Relaxed structures from a DFT study of an adlayer of atomic P on Co(0001)

They can include metastable forms and reference structures, such as a clean host or a free molecule. Learned potentials proposed many of the starting structures, and made any amorphous part.

A slab (Co64P8, net moment 92.2 μB), relaxed in rev-vdW-DF2 with the first 32 atoms held:
72
Lattice="9.913 0 0 -4.9565 8.5849 0 0 0 22.5" pbc="T T F"
Co 0 1.431 6
Co 2.478 1.431 6
Co 4.957 1.431 6
Co 7.435 1.431 6
Co -1.239 3.577 6
Co 1.239 3.577 6
Co 3.717 3.577 6
Co 6.196 3.577 6
Co -2.478 5.723 6
Co 0 5.723 6
Co 2.478 5.723 6
Co 4.957 5.723 6
Co -3.717 7.87 6
Co -1.239 7.87 6
Co 1.239 7.87 6
Co 3.717 7.87 6
Co 1.239 0.715 8.001
Co 3.717 0.715 8.001
Co 6.196 0.715 8.001
Co 8.674 0.715 8.001
Co 0 2.862 8.001
Co 2.478 2.862 8.001
Co 4.957 2.862 8.001
Co 7.435 2.862 8.001
Co -1.239 5.008 8.001
Co 1.239 5.008 8.001
Co 3.717 5.008 8.001
Co 6.196 5.008 8.001
Co -2.478 7.154 8.001
Co 0 7.154 8.001
Co 2.478 7.154 8.001
Co 4.957 7.154 8.001
Co 0.005 1.425 9.993
Co 2.482 1.419 10.023
Co 4.952 1.427 10.04
Co 7.43 1.43 10.027
Co -1.236 3.577 10.019
Co 1.229 3.582 9.973
Co 3.728 3.582 10.007
Co 6.198 3.568 10.006
Co -2.484 5.723 10.02
Co 0.006 5.717 10.024
Co 2.483 5.724 10.029
Co 4.956 5.718 10.019
Co -3.707 7.876 10.033
Co -1.24 7.873 10.008
Co 1.247 7.869 9.998
Co 3.718 7.873 9.998
Co 2.445 2.895 11.924
Co 1.203 0.725 12.007
Co 6.202 0.708 11.986
Co 8.695 0.758 11.983
Co 0.047 2.841 11.975
Co 7.429 2.863 12.042
Co -1.238 5.04 12.002
Co 1.24 4.991 11.988
Co 3.715 5.018 12.016
Co 6.19 4.997 11.978
Co 4.97 7.146 12
Co 0.028 7.152 11.995
Co 2.471 7.155 12.036
Co 3.722 0.723 12.084
Co 4.978 2.858 12.053
Co -2.484 7.131 12.054
P -1.139 3.585 13.613
P 3.753 7.943 13.638
P 2.391 1.567 13.71
P 6.228 2.071 13.681
P 3.658 3.539 13.7
P 1.239 6.377 13.671
P 6.152 6.367 13.673
P -1.178 7.794 13.712

A slab (Co64P8, net moment 93.8 μB), relaxed in rev-vdW-DF2 with the first 32 atoms held:
72
Lattice="9.913 0 0 -4.9565 8.5849 0 0 0 22.5" pbc="T T F"
Co 0 1.431 6
Co 2.478 1.431 6
Co 4.957 1.431 6
Co 7.435 1.431 6
Co -1.239 3.577 6
Co 1.239 3.577 6
Co 3.717 3.577 6
Co 6.196 3.577 6
Co -2.478 5.723 6
Co 0 5.723 6
Co 2.478 5.723 6
Co 4.957 5.723 6
Co -3.717 7.87 6
Co -1.239 7.87 6
Co 1.239 7.87 6
Co 3.717 7.87 6
Co 1.239 0.715 8.001
Co 3.717 0.715 8.001
Co 6.196 0.715 8.001
Co 8.674 0.715 8.001
Co 0 2.862 8.001
Co 2.478 2.862 8.001
Co 4.957 2.862 8.001
Co 7.435 2.862 8.001
Co -1.239 5.008 8.001
Co 1.239 5.008 8.001
Co 3.717 5.008 8.001
Co 6.196 5.008 8.001
Co -2.478 7.154 8.001
Co 0 7.154 8.001
Co 2.478 7.154 8.001
Co 4.957 7.154 8.001
Co 0.008 1.426 10.019
Co 2.482 1.434 10.018
Co 4.966 1.424 10.033
Co 7.432 1.426 9.997
Co -1.235 3.584 10.019
Co 1.233 3.574 9.987
Co 3.722 3.577 10.016
Co 6.207 3.576 10
Co -2.477 5.719 9.996
Co -0.003 5.731 10.041
Co 2.483 5.726 10.012
Co 4.96 5.724 10.033
Co -3.726 7.871 10.015
Co -1.234 7.87 9.987
Co 1.238 7.868 10.036
Co 3.728 7.869 10.014
Co 1.269 0.701 12.01
Co 3.714 0.741 12.029
Co 6.211 0.716 11.964
Co 8.65 0.74 12.002
Co 7.466 2.826 11.975
Co 0.016 2.88 12.018
Co 2.477 2.881 11.975
Co 4.945 2.855 12.004
Co -1.249 4.999 12.008
Co 1.26 4.986 11.975
Co 3.717 5.003 11.963
Co 6.211 5.007 12.025
Co -2.477 7.147 11.961
Co 2.477 7.137 12.011
Co 4.978 7.141 12.067
Co 0.019 7.16 12.078
P 6.247 3.504 13.64
P 0.05 1.431 13.674
P 3.675 2.211 13.672
P -0.032 4.309 13.697
P -3.624 6.425 13.702
P 1.281 6.401 13.73
P -1.315 7.888 13.688
P 3.678 7.887 13.709

A slab (Co64P9, net moment 92.2 μB), relaxed in rev-vdW-DF2 with the first 32 atoms held:
73
Lattice="9.913 0 0 -4.9565 8.5849 0 0 0 22.5" pbc="T T F"
Co 0 1.431 6
Co 2.478 1.431 6
Co 4.957 1.431 6
Co 7.435 1.431 6
Co -1.239 3.577 6
Co 1.239 3.577 6
Co 3.717 3.577 6
Co 6.196 3.577 6
Co -2.478 5.723 6
Co 0 5.723 6
Co 2.478 5.723 6
Co 4.957 5.723 6
Co -3.717 7.87 6
Co -1.239 7.87 6
Co 1.239 7.87 6
Co 3.717 7.87 6
Co 1.239 0.715 8.001
Co 3.717 0.715 8.001
Co 6.196 0.715 8.001
Co 8.674 0.715 8.001
Co 0 2.862 8.001
Co 2.478 2.862 8.001
Co 4.957 2.862 8.001
Co 7.435 2.862 8.001
Co -1.239 5.008 8.001
Co 1.239 5.008 8.001
Co 3.717 5.008 8.001
Co 6.196 5.008 8.001
Co -2.478 7.154 8.001
Co 0 7.154 8.001
Co 2.478 7.154 8.001
Co 4.957 7.154 8.001
Co -0.001 1.426 10.028
Co 2.482 1.427 10.027
Co 4.955 1.43 10.03
Co 7.438 1.432 10.031
Co -1.243 3.578 10.016
Co 1.239 3.574 9.965
Co 3.723 3.578 10.015
Co 6.197 3.568 10.017
Co -2.483 5.719 10.017
Co 0.005 5.72 10.01
Co 2.478 5.718 10.008
Co 4.962 5.721 10.021
Co -3.718 7.879 10.021
Co -1.239 7.874 9.993
Co 1.24 7.871 9.975
Co 3.724 7.875 9.993
Co 1.24 0.717 12.037
Co 6.194 0.7 11.967
Co 0.031 2.899 11.974
Co 2.451 2.898 11.972
Co -1.233 5.031 11.985
Co 1.238 4.992 11.961
Co 3.714 5.031 11.988
Co 6.195 4.999 11.991
Co -2.486 7.136 12.008
Co 4.964 7.14 12.03
Co 0.026 7.153 11.995
Co 2.459 7.15 11.972
Co 3.729 0.712 12.058
Co 8.664 0.714 12.055
Co 4.973 2.861 12.054
Co 7.418 2.863 12.056
P 6.198 2.037 13.678
P -1.232 3.649 13.696
P 3.709 3.644 13.699
P 1.263 6.363 13.65
P 6.21 6.387 13.677
P -1.214 7.763 13.702
P 3.656 7.773 13.703
P -0.05 1.538 13.764
P 2.531 1.545 13.767

A slab (Co64P9, net moment 92.8 μB), relaxed in rev-vdW-DF2 with the first 32 atoms held:
73
Lattice="9.913 0 0 -4.9565 8.5849 0 0 0 22.5" pbc="T T F"
Co 0 1.431 6
Co 2.478 1.431 6
Co 4.957 1.431 6
Co 7.435 1.431 6
Co -1.239 3.577 6
Co 1.239 3.577 6
Co 3.717 3.577 6
Co 6.196 3.577 6
Co -2.478 5.723 6
Co 0 5.723 6
Co 2.478 5.723 6
Co 4.957 5.723 6
Co -3.717 7.87 6
Co -1.239 7.87 6
Co 1.239 7.87 6
Co 3.717 7.87 6
Co 1.239 0.715 8.001
Co 3.717 0.715 8.001
Co 6.196 0.715 8.001
Co 8.674 0.715 8.001
Co 0 2.862 8.001
Co 2.478 2.862 8.001
Co 4.957 2.862 8.001
Co 7.435 2.862 8.001
Co -1.239 5.008 8.001
Co 1.239 5.008 8.001
Co 3.717 5.008 8.001
Co 6.196 5.008 8.001
Co -2.478 7.154 8.001
Co 0 7.154 8.001
Co 2.478 7.154 8.001
Co 4.957 7.154 8.001
Co 0.009 1.432 9.984
Co 2.477 1.419 10.039
Co 4.952 1.412 10.008
Co 7.427 1.43 10.019
Co -1.237 3.58 10.021
Co 1.236 3.578 10.03
Co 3.711 3.584 9.993
Co 6.209 3.578 10.021
Co -2.477 5.717 10.007
Co 0.004 5.715 10.003
Co 2.483 5.722 10.005
Co 4.953 5.72 10.043
Co -3.715 7.867 10.029
Co -1.245 7.874 10.006
Co 1.248 7.878 10.001
Co 3.726 7.874 9.993
Co 4.939 2.848 11.913
Co 1.187 0.702 12.001
Co 6.182 0.714 12.003
Co 8.685 0.758 11.958
Co -0.006 2.827 12.025
Co 2.493 2.87 11.995
Co -1.234 5.03 11.998
Co 1.25 5.033 12.037
Co 3.698 4.988 12.002
Co 6.189 4.999 12.026
Co -2.476 7.122 12.013
Co 0.024 7.149 11.955
Co 2.48 7.164 11.981
Co 4.968 7.153 12.045
Co 3.723 0.721 12.093
Co 7.422 2.836 12.05
P 3.693 7.979 13.634
P 2.327 1.42 13.704
P 6.122 2.18 13.718
P -1.26 3.644 13.69
P 1.241 3.619 13.742
P 4.933 4.213 13.723
P -3.703 6.474 13.734
P 1.275 6.522 13.686
P -1.152 7.743 13.695

A slab (Co64P9, net moment 92.7 μB), relaxed in rev-vdW-DF2 with the first 32 atoms held:
73
Lattice="9.913 0 0 -4.9565 8.5849 0 0 0 22.5" pbc="T T F"
Co 0 1.431 6
Co 2.478 1.431 6
Co 4.957 1.431 6
Co 7.435 1.431 6
Co -1.239 3.577 6
Co 1.239 3.577 6
Co 3.717 3.577 6
Co 6.196 3.577 6
Co -2.478 5.723 6
Co 0 5.723 6
Co 2.478 5.723 6
Co 4.957 5.723 6
Co -3.717 7.87 6
Co -1.239 7.87 6
Co 1.239 7.87 6
Co 3.717 7.87 6
Co 1.239 0.715 8.001
Co 3.717 0.715 8.001
Co 6.196 0.715 8.001
Co 8.674 0.715 8.001
Co 0 2.862 8.001
Co 2.478 2.862 8.001
Co 4.957 2.862 8.001
Co 7.435 2.862 8.001
Co -1.239 5.008 8.001
Co 1.239 5.008 8.001
Co 3.717 5.008 8.001
Co 6.196 5.008 8.001
Co -2.478 7.154 8.001
Co 0 7.154 8.001
Co 2.478 7.154 8.001
Co 4.957 7.154 8.001
Co 0.008 1.431 9.985
Co 2.476 1.42 10.038
Co 4.952 1.412 10.008
Co 7.426 1.429 10.019
Co -1.237 3.579 10.022
Co 1.235 3.577 10.028
Co 3.711 3.583 9.994
Co 6.208 3.577 10.021
Co -2.477 5.716 10.006
Co 0.003 5.715 10.003
Co 2.484 5.722 10.005
Co 4.953 5.72 10.043
Co -3.716 7.868 10.028
Co -1.244 7.873 10.005
Co 1.246 7.877 10.003
Co 3.726 7.874 9.993
Co 4.939 2.847 11.915
Co 1.187 0.703 12.002
Co 6.183 0.713 12.002
Co 8.685 0.759 11.959
Co -0.007 2.827 12.024
Co 2.493 2.871 11.998
Co -1.235 5.031 11.998
Co 1.248 5.032 12.032
Co 3.697 4.988 12.002
Co 6.187 4.999 12.027
Co -2.477 7.123 12.008
Co 0.023 7.149 11.963
Co 2.48 7.163 11.981
Co 4.968 7.155 12.045
Co 3.721 0.72 12.085
Co 7.422 2.837 12.051
P 3.691 7.98 13.634
P 2.332 1.42 13.702
P 6.122 2.177 13.717
P -1.259 3.645 13.69
P 1.238 3.621 13.742
P 4.933 4.212 13.725
P -3.7 6.475 13.733
P 1.28 6.515 13.686
P -1.162 7.748 13.695

A slab (Co64P9, net moment 93 μB), relaxed in rev-vdW-DF2 with the first 32 atoms held:
73
Lattice="9.913 0 0 -4.9565 8.5849 0 0 0 22.5" pbc="T T F"
Co 0 1.431 6
Co 2.478 1.431 6
Co 4.957 1.431 6
Co 7.435 1.431 6
Co -1.239 3.577 6
Co 1.239 3.577 6
Co 3.717 3.577 6
Co 6.196 3.577 6
Co -2.478 5.723 6
Co 0 5.723 6
Co 2.478 5.723 6
Co 4.957 5.723 6
Co -3.717 7.87 6
Co -1.239 7.87 6
Co 1.239 7.87 6
Co 3.717 7.87 6
Co 1.239 0.715 8.001
Co 3.717 0.715 8.001
Co 6.196 0.715 8.001
Co 8.674 0.715 8.001
Co 0 2.862 8.001
Co 2.478 2.862 8.001
Co 4.957 2.862 8.001
Co 7.435 2.862 8.001
Co -1.239 5.008 8.001
Co 1.239 5.008 8.001
Co 3.717 5.008 8.001
Co 6.196 5.008 8.001
Co -2.478 7.154 8.001
Co 0 7.154 8.001
Co 2.478 7.154 8.001
Co 4.957 7.154 8.001
Co 2.468 1.423 9.965
Co 4.973 1.419 9.991
Co 7.436 1.423 10.011
Co -1.218 3.571 10.03
Co 1.227 3.557 10.03
Co 3.714 3.59 10.003
Co 6.205 3.581 10.017
Co -2.48 5.712 9.995
Co -0.006 5.73 9.98
Co 2.489 5.731 10.013
Co -3.732 7.867 10.026
Co -1.237 7.872 9.985
Co 1.239 7.872 10.024
Co 3.72 7.866 10.021
Co 0.004 1.443 10.067
Co 4.953 5.721 10.067
Co 3.702 0.771 11.945
Co 4.932 2.84 11.934
Co 1.226 5.033 11.936
Co 1.291 0.705 11.995
Co 6.174 0.717 12.002
Co 8.651 0.718 12.01
Co 2.509 2.822 11.958
Co 7.418 2.838 11.985
Co -1.239 5.042 11.968
Co 3.686 4.978 12.031
Co -2.479 7.138 11.965
Co -0.01 7.153 12.029
Co 2.449 7.15 12.023
Co 6.194 5.002 12.05
Co 4.971 7.153 12.092
Co -0.001 2.882 12.296
P -1.299 7.995 13.618
P 0.106 1.188 13.742
P 6.179 2.207 13.724
P -1.504 3.778 13.703
P 1.571 3.753 13.684
P 4.94 4.195 13.747
P 1.202 6.387 13.695
P -3.62 6.484 13.737
P 3.638 7.827 13.747

A slab (Co64P10, net moment 93.3 μB), relaxed in rev-vdW-DF2 with the first 32 atoms held:
74
Lattice="9.913 0 0 -4.9565 8.5849 0 0 0 22.5" pbc="T T F"
Co 0 1.431 6
Co 2.478 1.431 6
Co 4.957 1.431 6
Co 7.435 1.431 6
Co -1.239 3.577 6
Co 1.239 3.577 6
Co 3.717 3.577 6
Co 6.196 3.577 6
Co -2.478 5.723 6
Co 0 5.723 6
Co 2.478 5.723 6
Co 4.957 5.723 6
Co -3.717 7.87 6
Co -1.239 7.87 6
Co 1.239 7.87 6
Co 3.717 7.87 6
Co 1.239 0.715 8.001
Co 3.717 0.715 8.001
Co 6.196 0.715 8.001
Co 8.674 0.715 8.001
Co 0 2.862 8.001
Co 2.478 2.862 8.001
Co 4.957 2.862 8.001
Co 7.435 2.862 8.001
Co -1.239 5.008 8.001
Co 1.239 5.008 8.001
Co 3.717 5.008 8.001
Co 6.196 5.008 8.001
Co -2.478 7.154 8.001
Co 0 7.154 8.001
Co 2.478 7.154 8.001
Co 4.957 7.154 8.001
Co 2.468 1.428 10.02
Co 4.965 1.423 9.996
Co 7.435 1.418 9.999
Co -1.218 3.578 10.022
Co 1.222 3.56 10.026
Co 3.707 3.581 10.011
Co 6.193 3.582 10.013
Co -2.485 5.715 10.001
Co -0.002 5.731 9.974
Co 2.496 5.731 9.995
Co -3.725 7.881 10.015
Co -1.242 7.866 9.981
Co 1.241 7.879 10.005
Co 3.725 7.872 10.001
Co 0.004 1.453 10.069
Co 4.957 5.715 10.055
Co 4.946 2.846 11.941
Co 7.42 2.837 11.926
Co 1.234 5.035 11.912
Co 3.736 0.709 11.971
Co 6.187 0.72 12.004
Co 8.655 0.714 12.002
Co 2.489 2.867 12.027
Co 3.699 4.985 12.022
Co -1.239 5.054 11.959
Co -2.485 7.136 11.972
Co 4.969 7.143 12.029
Co 0.012 7.153 11.996
Co 2.465 7.155 11.993
Co 1.242 0.695 12.077
Co 6.2 4.997 12.07
Co -0.04 2.909 12.328
P 2.595 1.417 13.737
P 6.255 2.244 13.733
P -1.614 3.798 13.707
P 1.458 3.851 13.738
P 1.241 6.416 13.675
P -3.68 6.51 13.735
P -1.241 7.797 13.685
P 3.684 7.779 13.724
P -0.018 1.26 13.829
P 4.938 4.199 13.762

A slab (Co64P10, net moment 93.2 μB), relaxed in rev-vdW-DF2 with the first 32 atoms held:
74
Lattice="9.913 0 0 -4.9565 8.5849 0 0 0 22.5" pbc="T T F"
Co 0 1.431 6
Co 2.478 1.431 6
Co 4.957 1.431 6
Co 7.435 1.431 6
Co -1.239 3.577 6
Co 1.239 3.577 6
Co 3.717 3.577 6
Co 6.196 3.577 6
Co -2.478 5.723 6
Co 0 5.723 6
Co 2.478 5.723 6
Co 4.957 5.723 6
Co -3.717 7.87 6
Co -1.239 7.87 6
Co 1.239 7.87 6
Co 3.717 7.87 6
Co 1.239 0.715 8.001
Co 3.717 0.715 8.001
Co 6.196 0.715 8.001
Co 8.674 0.715 8.001
Co 0 2.862 8.001
Co 2.478 2.862 8.001
Co 4.957 2.862 8.001
Co 7.435 2.862 8.001
Co -1.239 5.008 8.001
Co 1.239 5.008 8.001
Co 3.717 5.008 8.001
Co 6.196 5.008 8.001
Co -2.478 7.154 8.001
Co 0 7.154 8.001
Co 2.478 7.154 8.001
Co 4.957 7.154 8.001
Co 0.007 1.425 9.997
Co 2.473 1.425 9.998
Co 4.966 1.435 10.047
Co -1.249 3.578 10.014
Co 1.239 3.595 10.032
Co 3.725 3.578 10.016
Co 6.195 3.559 10.018
Co -2.466 5.731 9.975
Co 0.015 5.708 10.037
Co 2.465 5.708 10.04
Co 4.944 5.731 9.982
Co -3.719 7.877 10.001
Co -1.238 7.872 9.983
Co 1.238 7.888 10.007
Co 3.717 7.87 9.987
Co 7.424 1.438 10.05
Co 0 2.845 11.944
Co 2.472 2.846 11.94
Co 6.194 5.031 11.909
Co 1.235 0.709 11.994
Co 3.693 0.715 11.987
Co 8.693 0.713 11.983
Co -1.257 5.01 11.973
Co 3.729 5.008 11.983
Co -2.492 7.148 11.979
Co 4.971 7.148 12.005
Co -0.006 7.151 11.964
Co 2.476 7.151 11.959
Co 6.193 0.692 12.127
Co 4.93 2.88 12.095
Co 7.462 2.885 12.111
Co 1.235 5.025 12.303
P 1.238 2.191 13.736
P 6.18 3.803 13.708
P -3.694 6.402 13.672
P 1.236 6.75 13.746
P -1.266 7.795 13.69
P 3.714 7.791 13.693
P 4.842 1.405 13.773
P 7.546 1.398 13.773
P -0.242 4.114 13.757
P 2.691 4.108 13.763

A slab (Co64P10, net moment 92.8 μB), relaxed in rev-vdW-DF2 with the first 32 atoms held:
74
Lattice="9.913 0 0 -4.9565 8.5849 0 0 0 22.5" pbc="T T F"
Co 0 1.431 6
Co 2.478 1.431 6
Co 4.957 1.431 6
Co 7.435 1.431 6
Co -1.239 3.577 6
Co 1.239 3.577 6
Co 3.717 3.577 6
Co 6.196 3.577 6
Co -2.478 5.723 6
Co 0 5.723 6
Co 2.478 5.723 6
Co 4.957 5.723 6
Co -3.717 7.87 6
Co -1.239 7.87 6
Co 1.239 7.87 6
Co 3.717 7.87 6
Co 1.239 0.715 8.001
Co 3.717 0.715 8.001
Co 6.196 0.715 8.001
Co 8.674 0.715 8.001
Co 0 2.862 8.001
Co 2.478 2.862 8.001
Co 4.957 2.862 8.001
Co 7.435 2.862 8.001
Co -1.239 5.008 8.001
Co 1.239 5.008 8.001
Co 3.717 5.008 8.001
Co 6.196 5.008 8.001
Co -2.478 7.154 8.001
Co 0 7.154 8.001
Co 2.478 7.154 8.001
Co 4.957 7.154 8.001
Co -0.009 1.438 9.991
Co 2.496 1.422 9.999
Co 4.937 1.426 10.047
Co 7.435 1.428 9.999
Co -1.232 3.586 10.038
Co 1.235 3.583 10.006
Co 3.731 3.575 10.002
Co 6.196 3.574 10.03
Co -2.473 5.721 9.988
Co 0.004 5.717 10.019
Co 2.483 5.722 10.029
Co 4.959 5.718 9.986
Co -3.717 7.872 9.976
Co -1.245 7.892 10.025
Co 1.246 7.874 10.018
Co 3.717 7.863 10.021
Co 1.218 0.721 11.936
Co 2.474 2.872 11.935
Co -2.519 7.128 11.939
Co 6.214 0.725 12.003
Co 8.681 0.708 11.995
Co 7.464 2.838 11.99
Co 0.015 2.851 12.006
Co 4.955 2.873 12.038
Co 1.241 4.998 12.035
Co 3.719 4.996 12.012
Co 6.22 5.026 12.009
Co -1.252 5.058 12.017
Co 0.007 7.139 11.963
Co 2.466 7.16 12.037
Co 4.983 7.16 11.991
Co 3.697 0.7 12.293
P 2.197 1.596 13.717
P -1.176 3.649 13.689
P 2.548 4.206 13.707
P 4.917 5.771 13.701
P -1.317 7.484 13.689
P -4.871 8.574 13.691
P 7.426 0.047 13.755
P 5.142 1.476 13.805
P 6.338 3.659 13.778
P 1.134 6.443 13.751

A slab (Co64P10, net moment 93.2 μB), relaxed in rev-vdW-DF2 with the first 32 atoms held:
74
Lattice="9.913 0 0 -4.9565 8.5849 0 0 0 22.5" pbc="T T F"
Co 0 1.431 6
Co 2.478 1.431 6
Co 4.957 1.431 6
Co 7.435 1.431 6
Co -1.239 3.577 6
Co 1.239 3.577 6
Co 3.717 3.577 6
Co 6.196 3.577 6
Co -2.478 5.723 6
Co 0 5.723 6
Co 2.478 5.723 6
Co 4.957 5.723 6
Co -3.717 7.87 6
Co -1.239 7.87 6
Co 1.239 7.87 6
Co 3.717 7.87 6
Co 1.239 0.715 8.001
Co 3.717 0.715 8.001
Co 6.196 0.715 8.001
Co 8.674 0.715 8.001
Co 0 2.862 8.001
Co 2.478 2.862 8.001
Co 4.957 2.862 8.001
Co 7.435 2.862 8.001
Co -1.239 5.008 8.001
Co 1.239 5.008 8.001
Co 3.717 5.008 8.001
Co 6.196 5.008 8.001
Co -2.478 7.154 8.001
Co 0 7.154 8.001
Co 2.478 7.154 8.001
Co 4.957 7.154 8.001
Co 0.01 1.435 10.047
Co 4.963 1.425 9.997
Co 7.429 1.425 9.997
Co -1.231 3.579 10.017
Co 1.239 3.559 10.018
Co 3.707 3.578 10.015
Co 6.195 3.595 10.032
Co -2.492 5.708 10.04
Co -0.013 5.731 9.982
Co 2.49 5.731 9.975
Co 4.971 5.708 10.037
Co -3.718 7.887 10.007
Co -1.239 7.87 9.988
Co 1.238 7.876 10.001
Co 3.718 7.873 9.984
Co 2.467 1.438 10.05
Co 4.957 2.845 11.944
Co 7.429 2.846 11.94
Co 1.238 5.033 11.909
Co 3.737 0.714 11.983
Co 6.192 0.709 11.993
Co 8.65 0.715 11.987
Co -1.227 5.008 11.984
Co 3.7 5.01 11.973
Co 0.014 7.149 12.004
Co 2.464 7.149 11.981
Co -2.481 7.151 11.96
Co 4.95 7.151 11.962
Co 1.237 0.693 12.127
Co -0.026 2.88 12.095
Co 2.506 2.885 12.113
Co 6.19 5.025 12.302
P 6.194 2.19 13.736
P 1.223 3.806 13.708
P 1.26 6.403 13.673
P -3.722 6.748 13.746
P -1.242 7.792 13.693
P 3.693 7.797 13.691
P -0.113 1.406 13.773
P 2.589 1.397 13.774
P -2.267 4.108 13.763
P 4.713 4.113 13.757

A slab (Co64P12, net moment 92.5 μB), relaxed in rev-vdW-DF2 with the first 32 atoms held:
76
Lattice="9.913 0 0 -4.9565 8.5849 0 0 0 22.5" pbc="T T F"
Co 0 1.431 6
Co 2.478 1.431 6
Co 4.957 1.431 6
Co 7.435 1.431 6
Co -1.239 3.577 6
Co 1.239 3.577 6
Co 3.717 3.577 6
Co 6.196 3.577 6
Co -2.478 5.723 6
Co 0 5.723 6
Co 2.478 5.723 6
Co 4.957 5.723 6
Co -3.717 7.87 6
Co -1.239 7.87 6
Co 1.239 7.87 6
Co 3.717 7.87 6
Co 1.239 0.715 8.001
Co 3.717 0.715 8.001
Co 6.196 0.715 8.001
Co 8.674 0.715 8.001
Co 0 2.862 8.001
Co 2.478 2.862 8.001
Co 4.957 2.862 8.001
Co 7.435 2.862 8.001
Co -1.239 5.008 8.001
Co 1.239 5.008 8.001
Co 3.717 5.008 8.001
Co 6.196 5.008 8.001
Co -2.478 7.154 8.001
Co 0 7.154 8.001
Co 2.478 7.154 8.001
Co 4.957 7.154 8.001
Co -0.02 1.432 10.007
Co 2.495 1.421 9.964
Co 4.946 1.428 10.029
Co 7.443 1.425 10.027
Co -1.241 3.579 10.021
Co 1.228 3.594 10.007
Co 3.73 3.57 9.965
Co 6.192 3.588 10.029
Co -2.489 5.721 10.029
Co 0.009 5.718 10.028
Co 2.458 5.724 10.007
Co 4.973 5.714 9.964
Co -3.704 7.862 9.965
Co -1.242 7.88 10.029
Co 1.237 7.871 10.021
Co 3.707 7.886 10.006
Co 1.238 0.712 11.889
Co 2.481 2.864 11.887
Co 3.717 5.004 11.888
Co 4.959 7.157 11.887
Co 6.209 0.71 11.998
Co -0.007 2.866 11.993
Co 4.934 2.874 12.018
Co 7.446 2.852 11.994
Co -1.226 5.002 11.998
Co 0.011 7.145 11.995
Co -2.5 7.167 12.018
Co 2.472 7.158 11.993
Co 3.692 0.73 12.205
Co 6.17 5.023 12.205
Co 8.715 0.692 12.25
Co 1.28 4.984 12.252
P 2.192 1.598 13.676
P 2.814 4.099 13.687
P 4.67 5.89 13.675
P -4.623 8.391 13.687
P 7.284 0.001 13.831
P 5.085 1.429 13.809
P 8.595 2.279 13.827
P 6.264 3.465 13.806
P -0.152 4.294 13.83
P -2.349 5.722 13.809
P 1.16 6.572 13.828
P -1.171 7.757 13.808

A slab (Co64P12, net moment 93.6 μB), relaxed in rev-vdW-DF2 with the first 32 atoms held:
76
Lattice="9.913 0 0 -4.9565 8.5849 0 0 0 22.5" pbc="T T F"
Co 0 1.431 6
Co 2.478 1.431 6
Co 4.957 1.431 6
Co 7.435 1.431 6
Co -1.239 3.577 6
Co 1.239 3.577 6
Co 3.717 3.577 6
Co 6.196 3.577 6
Co -2.478 5.723 6
Co 0 5.723 6
Co 2.478 5.723 6
Co 4.957 5.723 6
Co -3.717 7.87 6
Co -1.239 7.87 6
Co 1.239 7.87 6
Co 3.717 7.87 6
Co 1.239 0.715 8.001
Co 3.717 0.715 8.001
Co 6.196 0.715 8.001
Co 8.674 0.715 8.001
Co 0 2.862 8.001
Co 2.478 2.862 8.001
Co 4.957 2.862 8.001
Co 7.435 2.862 8.001
Co -1.239 5.008 8.001
Co 1.239 5.008 8.001
Co 3.717 5.008 8.001
Co 6.196 5.008 8.001
Co -2.478 7.154 8.001
Co 0 7.154 8.001
Co 2.478 7.154 8.001
Co 4.957 7.154 8.001
Co 0.021 1.436 10.004
Co 2.466 1.42 9.997
Co 4.965 1.447 10.049
Co 7.408 1.438 10.005
Co -1.252 3.564 9.992
Co 1.226 3.584 9.994
Co 3.742 3.576 10.001
Co 6.18 3.556 10.023
Co -2.472 5.744 10.007
Co 0.001 5.717 9.986
Co 2.472 5.728 10.012
Co 4.954 5.732 9.99
Co -1.257 7.862 10.004
Co 1.252 7.891 9.997
Co 3.721 7.857 9.992
Co -3.693 7.874 10.074
Co 3.692 0.703 11.932
Co 8.674 0.715 11.872
Co 2.451 2.876 11.901
Co 6.193 5.016 11.897
Co 0.006 7.133 11.905
Co 0.012 2.889 12.019
Co -1.216 4.999 11.953
Co 1.233 5.01 11.954
Co 3.69 5.042 11.988
Co 2.483 7.127 12.032
Co 4.958 7.153 12.033
Co 7.433 2.867 12.073
Co 1.231 0.75 12.189
Co 6.186 0.689 12.154
Co 4.902 2.884 12.263
Co -2.429 7.121 12.33
P 7.644 1.353 13.749
P 3.393 3.718 13.74
P -0.883 6.255 13.75
P 9.651 0.063 13.752
P 4.776 1.266 13.828
P 1.311 2.41 13.771
P -1.169 3.66 13.784
P 6.269 3.811 13.793
P 6.082 6.164 13.801
P 3.674 6.392 13.82
P 1.161 7.645 13.76
P 2.649 0.18 13.856
